Relaxed surfaces of TePb2I2 (R-3m)

Miller indices refer to the conventional cell with roughly a = 4.6 Å, c = 32.1 Å. A slab's termination, or an adsorbate's site, needn't be the most stable one. Unless it was free, the lattice is the bulk crystal's, which may come from another functional.

A (0001) slab (2 I, 2 Pb and 1 Te atoms), relaxed in r2SCAN+rVV10:
5
Lattice="4.5728 0 0 -2.2864 3.9601 0 0 0 21.9505" pbc="T T F"
I 0 0 7.21
Pb 2.286 1.32 9.084
Te 0 2.64 10.975
Pb 0 0 12.866
I 2.286 1.32 14.741

A (0 1 -1 11) slab (12 I, 12 Pb and 6 Te atoms), relaxed in r2SCAN+rVV10:
30
Lattice="4.5728 0 0 2.2864 18.0917 0 0 0 29.1257" pbc="T T F"
I 4.573 4.152 7.224
Pb 2.286 6.429 8.09
Te 4.573 8.542 8.63
I 2.287 0.942 9.56
Pb 2.286 10.803 9.557
I 4.573 12.861 10.046
Pb 4.573 3.114 10.198
Te 2.287 5.347 10.963
Pb 4.573 7.559 11.577
I 2.286 15.919 11.95
I 2.287 9.768 12.44
Pb 2.287 0.029 12.704
Te 4.573 2.211 13.366
Pb 2.286 4.413 14.179
I 4.573 12.752 14.338
I 4.573 6.56 14.788
Pb 2.287 14.899 14.947
Te 4.573 17.101 15.759
Pb 4.572 1.192 16.422
I 2.286 9.544 16.686
I 2.286 3.394 17.175
Pb 4.573 11.753 17.548
Te 2.286 13.966 18.163
Pb 4.572 16.198 18.928
I 4.573 6.451 19.08
I 4.572 0.279 19.566
Pb 2.287 8.509 19.569
Te 4.572 10.771 20.496
Pb 2.286 12.884 21.036
I 4.572 15.161 21.901
